Relaxed structures: Fd-3m La2Zr2O7(110) on I-42d CuAlTe2(110)

2 cells of La2Zr2O7(110) on 3 of CuAlTe2(110), with [1-10] along [1-11]; the film is strained by −3.4% and −4.0% in the plane and +3.1% along its normal. The learned potential PET-MAD placed the film on the substrate, for up to three pairs of terminations. DFT then relaxed up to 6 Å on each side of the interface, with the rest of the substrate held and the rest of the film rigid, and the same atoms of each slab alone.

The interface (27 Al, 27 Cu, 40 La, 140 O, 54 Te and 40 Zr atoms), relaxed in r2SCAN+rVV10:
328
Lattice="7.3394 0 0 0.1212 20.8014 0 0 0 53.76" pbc="T T F"
Te 7.248 2.566 7.285
Te 4.842 9.5 7.285
Te 2.436 16.433 7.285
Te 2.344 6.087 7.626
Te 7.277 13.021 7.626
Te 4.871 19.955 7.626
Cu 6.935 0.307 8.326
Cu 4.529 7.241 8.326
Cu 2.123 14.175 8.326
Al 1.873 3.648 8.418
Al 6.806 10.582 8.418
Al 4.4 17.515 8.418
Cu 6.497 3.397 9.578
Cu 4.091 10.33 9.578
Cu 1.685 17.264 9.578
Al 3.651 0.074 9.79
Te 3.84 2.682 9.816
Te 6.152 5.999 9.799
Al 1.245 7.007 9.79
Te 1.434 9.616 9.816
Te 3.746 12.933 9.799
Al 6.178 13.941 9.79
Te 6.367 16.549 9.816
Te 1.34 19.867 9.799
Te 0.058 2.599 11.878
Cu 2.492 3.472 11.86
Te 2.444 6.05 11.949
Al 4.923 6.899 11.921
Te 4.991 9.533 11.878
Cu 0.086 10.406 11.86
Te 7.377 12.984 11.949
Al 2.517 13.833 11.921
Te 2.585 16.466 11.878
Cu 5.019 17.339 11.86
Te 4.971 19.918 11.949
Al 7.45 20.767 11.921
Cu 3.67 0 14.037
Te 3.663 2.569 13.999
Al 6.136 3.467 14.037
Cu 1.264 6.934 14.037
Te 1.257 9.503 13.999
Al 3.73 10.401 14.037
Cu 6.197 13.868 14.037
Te 6.19 16.437 13.999
Al 1.324 17.334 14.037
Te 6.173 6.098 14.075
Te 3.767 13.032 14.075
Te 1.361 19.966 14.075
Te 2.504 6.098 16.127
Te 0.098 13.032 16.127
Te 5.031 19.966 16.127
Cu 0 0 16.165
Te 7.333 2.569 16.203
Al 2.467 3.467 16.165
Cu 4.933 6.934 16.165
Te 4.926 9.503 16.203
Al 0.061 10.401 16.165
Cu 2.527 13.868 16.165
Te 2.52 16.437 16.203
Al 4.994 17.334 16.165
Al 3.67 0 18.292
Te 3.707 2.631 18.33
Cu 6.136 3.467 18.292
Te 6.13 6.036 18.254
Al 1.264 6.934 18.292
Te 1.301 9.565 18.33
Cu 3.73 10.401 18.292
Te 3.724 12.97 18.254
Al 6.197 13.868 18.292
Te 6.234 16.499 18.33
Cu 1.324 17.334 18.292
Te 1.317 19.904 18.254
Te 0.075 2.614 20.305
Te 0.118 12.864 20.317
Al 4.945 6.956 20.41
Te 4.96 9.582 20.375
Al 2.534 13.876 20.402
Te 2.555 16.516 20.402
Cu 4.964 17.425 20.385
Al 0.121 20.792 20.436
Cu 2.527 3.428 20.533
Te 2.485 6.018 20.484
Cu 0.074 10.297 20.456
Te 4.949 19.988 20.514
Cu 6.126 13.798 22.206
Al 6.012 3.536 22.307
Te 6.256 16.321 22.312
Te 6.276 6.119 22.507
Te 1.268 9.463 22.549
Al 3.727 10.311 22.584
Te 3.767 12.97 22.554
Al 1.321 17.38 22.575
Te 1.367 20.005 22.635
Cu 3.685 0.07 22.683
Cu 1.52 6.913 22.695
Te 3.589 2.687 22.828
Cu 4.373 6.88 23.927
Al 4.659 17.478 23.92
Cu 2.209 14.084 24.176
Te 0.057 2.738 24.33
Te 7.277 13.025 24.33
Cu 7.187 0.029 24.57
Te 4.975 9.314 24.633
Al 7.328 10.405 24.658
Te 4.971 19.784 24.716
Te 2.432 16.503 24.811
Al 2.341 3.969 25.01
Te 2.241 6.497 25.131
O 0.303 10.382 26.364
O 3.07 11.172 26.375
O 7.167 0.256 26.567
O 3.078 0.659 26.573
O 2.69 3.329 26.616
La 5.056 1.978 26.687
La 4.864 12.646 26.68
Zr 1.322 1.526 26.926
Zr 1.4 12.158 26.912
O 2.735 13.697 27.097
O 7.249 2.855 27.613
O 7.066 13.2 27.593
La 3.262 9.408 27.94
O 4.94 4.183 28.014
O 4.982 14.849 28.068
La 3.368 19.756 28.228
O 1.218 5.35 28.474
O 4.959 11.126 28.489
O 1.27 15.754 28.539
O 4.975 0.701 28.595
Zr 3.011 4.497 28.603
La 6.869 9.59 28.64
O 1.467 18.678 28.642
O 5.052 7.99 28.651
O 1.423 8.39 28.699
O 1.482 11.319 28.72
Zr 3.069 14.916 28.736
O 5.145 18.278 28.677
La 6.933 19.915 28.677
O 1.43 0.785 28.777
Zr 6.808 4.412 28.798
Zr 6.865 14.818 28.809
O 2.798 3.084 29.954
O 3.435 5.697 30.163
O 2.932 13.524 30.153
O 3.42 16.147 30.343
O 6.931 3.138 30.363
O 6.565 5.73 30.355
O 7.006 13.527 30.352
O 6.608 16.111 30.392
Zr 4.998 7.099 30.523
Zr 1.228 1.802 30.622
La 1.353 7.128 30.582
Zr 1.312 12.204 30.637
La 1.381 17.515 30.613
Zr 5.037 17.467 30.571
La 4.888 1.643 30.701
La 4.943 12.019 30.683
O 7.054 0.497 30.939
O 7.125 10.9 30.929
O 3.545 18.838 30.922
O 3.491 8.323 31.046
O 6.538 8.364 30.959
O 6.572 18.748 31.003
O 2.753 0.689 31.228
O 2.817 11.021 31.162
O 4.934 0.112 32.596
O 1.285 2.633 32.598
O 4.959 3.071 32.599
La 3.128 4.425 32.599
La 6.797 4.421 32.6
O 1.295 5.774 32.6
O 4.97 6.215 32.599
O 1.32 8.73 32.602
Zr 3.157 9.622 32.598
Zr 6.827 9.62 32.598
O 4.995 10.512 32.596
O 1.346 13.034 32.598
O 5.019 13.472 32.599
La 3.189 14.826 32.599
La 6.858 14.822 32.6
O 1.355 16.175 32.6
O 5.03 16.616 32.599
O 1.38 19.131 32.602
Zr 3.218 20.023 32.598
Zr 6.888 20.021 32.598
O 2.812 0.498 34.239
O 7.074 0.5 34.234
O 3.441 8.345 34.24
O 6.518 8.346 34.237
O 2.872 10.899 34.239
O 7.135 10.901 34.234
O 3.502 18.745 34.24
O 6.579 18.747 34.237
Zr 1.278 1.822 34.563
La 4.947 1.821 34.564
La 1.307 7.023 34.567
Zr 4.976 7.024 34.566
Zr 1.339 12.222 34.563
La 5.008 12.222 34.564
La 1.367 17.423 34.567
Zr 5.036 17.424 34.566
O 2.821 3.147 34.889
O 7.082 3.144 34.891
O 3.435 5.699 34.894
O 6.507 5.696 34.893
O 2.881 13.548 34.889
O 7.142 13.544 34.891
O 3.496 16.1 34.894
O 6.567 16.096 34.893
O 4.934 0.574 36.532
O 1.27 1.015 36.532
O 4.959 3.53 36.535
Zr 3.127 4.42 36.53
Zr 6.796 4.422 36.531
O 1.295 5.312 36.528
O 4.985 7.834 36.531
O 1.319 8.271 36.531
La 3.158 9.622 36.532
La 6.828 9.625 36.532
O 4.995 10.974 36.532
O 1.33 11.416 36.532
O 5.02 13.93 36.535
Zr 3.188 14.82 36.53
Zr 6.857 14.823 36.531
O 1.355 15.713 36.528
O 5.046 18.234 36.531
O 1.38 18.672 36.531
La 3.219 20.022 36.532
La 6.889 20.026 36.532
O 2.818 3.146 38.17
O 7.081 3.144 38.173
O 3.435 5.7 38.167
O 6.512 5.698 38.172
O 2.879 13.546 38.17
O 7.141 13.545 38.173
O 3.495 16.101 38.167
O 6.572 16.099 38.172
Zr 1.276 1.823 38.498
La 4.946 1.822 38.499
La 1.308 7.021 38.497
Zr 4.978 7.022 38.496
Zr 1.336 12.224 38.498
La 5.007 12.223 38.499
La 1.368 17.422 38.497
Zr 5.039 17.423 38.496
O 2.807 0.495 38.825
O 7.075 0.499 38.827
O 3.442 8.344 38.824
O 6.521 8.348 38.822
O 2.867 10.896 38.825
O 7.135 10.9 38.827
O 3.503 18.744 38.824
O 6.581 18.748 38.822
O 4.934 0.112 40.461
O 1.285 2.633 40.463
O 4.959 3.071 40.464
La 3.128 4.425 40.464
La 6.797 4.421 40.465
O 1.295 5.774 40.465
O 4.97 6.215 40.465
O 1.32 8.73 40.467
Zr 3.157 9.622 40.464
Zr 6.827 9.62 40.463
O 4.995 10.512 40.461
O 1.346 13.034 40.463
O 5.019 13.472 40.464
La 3.189 14.826 40.464
La 6.858 14.822 40.465
O 1.355 16.175 40.465
O 5.03 16.616 40.465
O 1.38 19.131 40.467
Zr 3.218 20.023 40.464
Zr 6.888 20.021 40.463
O 2.801 0.518 42.068
O 7.089 0.521 42.054
O 3.473 8.35 42.057
O 6.491 8.351 42.055
O 2.862 10.919 42.068
O 7.149 10.921 42.054
O 3.534 18.751 42.057
O 6.552 18.752 42.055
La 4.948 1.663 42.314
La 5.008 12.063 42.314
Zr 1.276 1.799 42.392
Zr 1.336 12.2 42.392
Zr 4.978 7.046 42.531
La 1.308 7.083 42.492
Zr 5.039 17.447 42.531
La 1.368 17.484 42.492
O 3.393 5.705 42.74
O 6.551 5.699 42.735
O 3.454 16.105 42.74
O 6.611 16.1 42.735
O 2.881 3.102 42.828
O 7.017 3.096 42.837
O 2.942 13.503 42.828
O 7.077 13.496 42.837
O 1.268 0.948 44.319
Zr 3.035 4.399 44.348
O 1.329 11.348 44.319
Zr 3.096 14.8 44.348
O 4.947 0.873 44.45
Zr 6.879 4.402 44.351
O 4.993 8.018 44.374
O 1.328 8.395 44.357
O 5.007 11.274 44.45
Zr 6.939 14.802 44.351
O 5.054 18.418 44.374
O 1.389 18.795 44.357
O 1.289 5.384 44.523
La 3.207 9.579 44.485
La 6.787 9.573 44.499
O 1.35 15.785 44.523
La 3.268 19.979 44.485
La 6.848 19.974 44.499
O 4.956 4.378 44.948
O 5.016 14.778 44.948
O 2.73 3.118 45.903
O 7.173 3.122 45.912
O 2.79 13.519 45.903
O 7.234 13.522 45.912
Zr 1.278 1.605 46.166
Zr 1.338 12.006 46.166
La 4.95 2.014 46.355
La 5.01 12.414 46.355
O 2.963 0.497 46.533
O 6.925 0.498 46.538
O 3.024 10.898 46.533
O 6.986 10.898 46.538

The strained slab of Fd-3m La2Zr2O7(110) alone (40 La, 140 O and 40 Zr atoms), relaxed in r2SCAN+rVV10:
220
Lattice="7.3394 0 0 0.1212 20.8014 0 0 0 33.6" pbc="T T F"
O 2.95 0.521 6.788
O 6.909 0.522 6.787
O 3.01 10.922 6.788
O 6.969 10.924 6.788
La 4.932 2.032 6.978
La 4.993 12.433 6.978
Zr 1.262 1.621 7.15
Zr 1.323 12.022 7.151
O 2.721 3.136 7.417
O 7.154 3.143 7.407
O 2.782 13.536 7.418
O 7.214 13.543 7.407
O 4.942 4.381 8.371
O 5.002 14.783 8.371
O 1.275 5.393 8.797
La 3.184 9.596 8.838
La 6.778 9.594 8.827
O 1.336 15.794 8.797
La 3.245 19.997 8.839
La 6.839 19.994 8.823
O 4.928 0.86 8.882
O 4.987 11.261 8.882
O 1.256 0.967 8.999
Zr 3.023 4.422 8.974
Zr 6.862 4.423 8.969
O 4.977 8.026 8.956
O 1.31 8.399 8.955
O 1.317 11.368 8.999
Zr 3.083 14.823 8.974
Zr 6.922 14.824 8.969
O 5.037 18.426 8.956
O 1.371 18.8 8.955
O 2.87 3.112 10.488
O 6.995 3.108 10.48
O 2.93 13.513 10.488
O 7.055 13.508 10.48
O 3.373 5.715 10.59
O 6.542 5.712 10.595
O 3.434 16.116 10.59
O 6.603 16.112 10.595
La 1.292 7.096 10.843
Zr 4.964 7.059 10.801
La 1.352 17.497 10.844
Zr 5.024 17.46 10.801
Zr 1.26 1.815 10.936
Zr 1.32 12.216 10.937
La 4.931 1.691 11.011
La 4.991 12.092 11.011
O 2.783 0.531 11.258
O 7.074 0.533 11.266
O 3.453 8.364 11.266
O 6.481 8.363 11.27
O 2.844 10.932 11.258
O 7.134 10.933 11.265
O 3.514 18.765 11.266
O 6.541 18.763 11.27
O 4.919 0.126 12.865
O 1.271 2.648 12.867
O 4.944 3.086 12.868
La 3.113 4.44 12.868
La 6.783 4.436 12.869
O 1.28 5.789 12.869
O 4.955 6.23 12.868
O 1.305 8.745 12.871
Zr 3.142 9.637 12.868
Zr 6.812 9.635 12.867
O 4.98 10.527 12.865
O 1.331 13.049 12.867
O 5.005 13.486 12.868
La 3.174 14.841 12.868
La 6.843 14.837 12.869
O 1.341 16.189 12.869
O 5.015 16.631 12.868
O 1.365 19.145 12.871
Zr 3.203 20.038 12.868
Zr 6.873 20.035 12.867
O 2.797 0.513 14.509
O 7.059 0.515 14.504
O 3.426 8.359 14.51
O 6.504 8.361 14.507
O 2.858 10.913 14.509
O 7.12 10.915 14.504
O 3.487 18.76 14.51
O 6.564 18.762 14.507
Zr 1.263 1.837 14.832
La 4.932 1.836 14.833
La 1.292 7.037 14.836
Zr 4.961 7.038 14.835
Zr 1.324 12.237 14.832
La 4.993 12.236 14.833
La 1.353 17.438 14.836
Zr 5.021 17.439 14.835
O 2.806 3.162 15.159
O 7.067 3.158 15.16
O 3.42 5.714 15.164
O 6.492 5.71 15.162
O 2.866 13.563 15.159
O 7.128 13.559 15.16
O 3.481 16.115 15.164
O 6.552 16.111 15.162
O 4.919 0.588 16.802
O 1.255 1.03 16.801
O 4.944 3.544 16.804
Zr 3.112 4.434 16.8
Zr 6.782 4.437 16.8
O 1.28 5.327 16.797
O 4.971 7.849 16.8
O 1.305 8.286 16.801
La 3.143 9.636 16.802
La 6.813 9.64 16.801
O 4.98 10.989 16.802
O 1.315 11.431 16.801
O 5.005 13.945 16.804
Zr 3.173 14.835 16.8
Zr 6.842 14.838 16.8
O 1.34 15.727 16.797
O 5.031 18.249 16.8
O 1.365 18.687 16.801
La 3.204 20.037 16.802
La 6.874 20.041 16.801
O 2.804 3.16 18.439
O 7.066 3.159 18.442
O 3.42 5.715 18.436
O 6.497 5.713 18.441
O 2.864 13.561 18.439
O 7.126 13.56 18.442
O 3.481 16.116 18.436
O 6.558 16.114 18.441
Zr 1.261 1.838 18.767
La 4.932 1.837 18.769
La 1.293 7.036 18.766
Zr 4.963 7.037 18.765
Zr 1.321 12.239 18.767
La 4.992 12.238 18.769
La 1.353 17.437 18.766
Zr 5.024 17.438 18.765
O 2.792 0.51 19.095
O 7.06 0.514 19.096
O 3.428 8.359 19.093
O 6.506 8.362 19.091
O 2.852 10.911 19.095
O 7.12 10.915 19.096
O 3.488 18.759 19.093
O 6.566 18.763 19.091
O 4.919 0.126 20.73
O 1.271 2.648 20.733
O 4.944 3.086 20.733
La 3.113 4.44 20.734
La 6.783 4.436 20.734
O 1.28 5.789 20.734
O 4.955 6.23 20.734
O 1.305 8.745 20.737
Zr 3.142 9.637 20.733
Zr 6.812 9.635 20.732
O 4.98 10.527 20.73
O 1.331 13.049 20.733
O 5.005 13.486 20.733
La 3.174 14.841 20.734
La 6.843 14.837 20.734
O 1.341 16.189 20.734
O 5.015 16.631 20.734
O 1.365 19.145 20.737
Zr 3.203 20.038 20.733
Zr 6.873 20.035 20.732
O 2.786 0.533 22.337
O 7.074 0.535 22.323
O 3.458 8.365 22.326
O 6.476 8.366 22.324
O 2.847 10.934 22.337
O 7.135 10.936 22.323
O 3.519 18.766 22.326
O 6.537 18.767 22.324
La 4.933 1.677 22.584
La 4.994 12.078 22.584
Zr 1.261 1.814 22.661
Zr 1.322 12.215 22.661
La 1.293 7.098 22.761
Zr 4.963 7.061 22.8
La 1.354 17.499 22.761
Zr 5.024 17.462 22.8
O 3.378 5.72 23.009
O 6.536 5.714 23.004
O 3.439 16.12 23.009
O 6.596 16.115 23.004
O 2.866 3.117 23.097
O 7.002 3.11 23.106
O 2.927 13.518 23.097
O 7.062 13.511 23.106
O 1.253 0.962 24.588
Zr 3.02 4.414 24.617
Zr 6.864 4.416 24.62
O 4.979 8.032 24.643
O 1.313 8.409 24.626
O 1.314 11.363 24.588
Zr 3.081 14.815 24.617
Zr 6.925 14.817 24.62
O 5.039 18.433 24.643
O 1.374 18.81 24.626
O 4.932 0.888 24.719
O 4.993 11.289 24.719
O 1.275 5.399 24.792
La 3.192 9.593 24.755
La 6.773 9.588 24.768
O 1.335 15.8 24.792
La 3.253 19.994 24.755
La 6.833 19.989 24.768
O 4.941 4.392 25.217
O 5.002 14.793 25.217
O 2.715 3.133 26.172
O 7.158 3.136 26.181
O 2.775 13.534 26.172
O 7.219 13.537 26.181
Zr 1.263 1.62 26.435
Zr 1.323 12.021 26.435
La 4.935 2.028 26.625
La 4.995 12.429 26.625
O 2.948 0.512 26.803
O 6.91 0.513 26.807
O 3.009 10.912 26.803
O 6.971 10.913 26.807
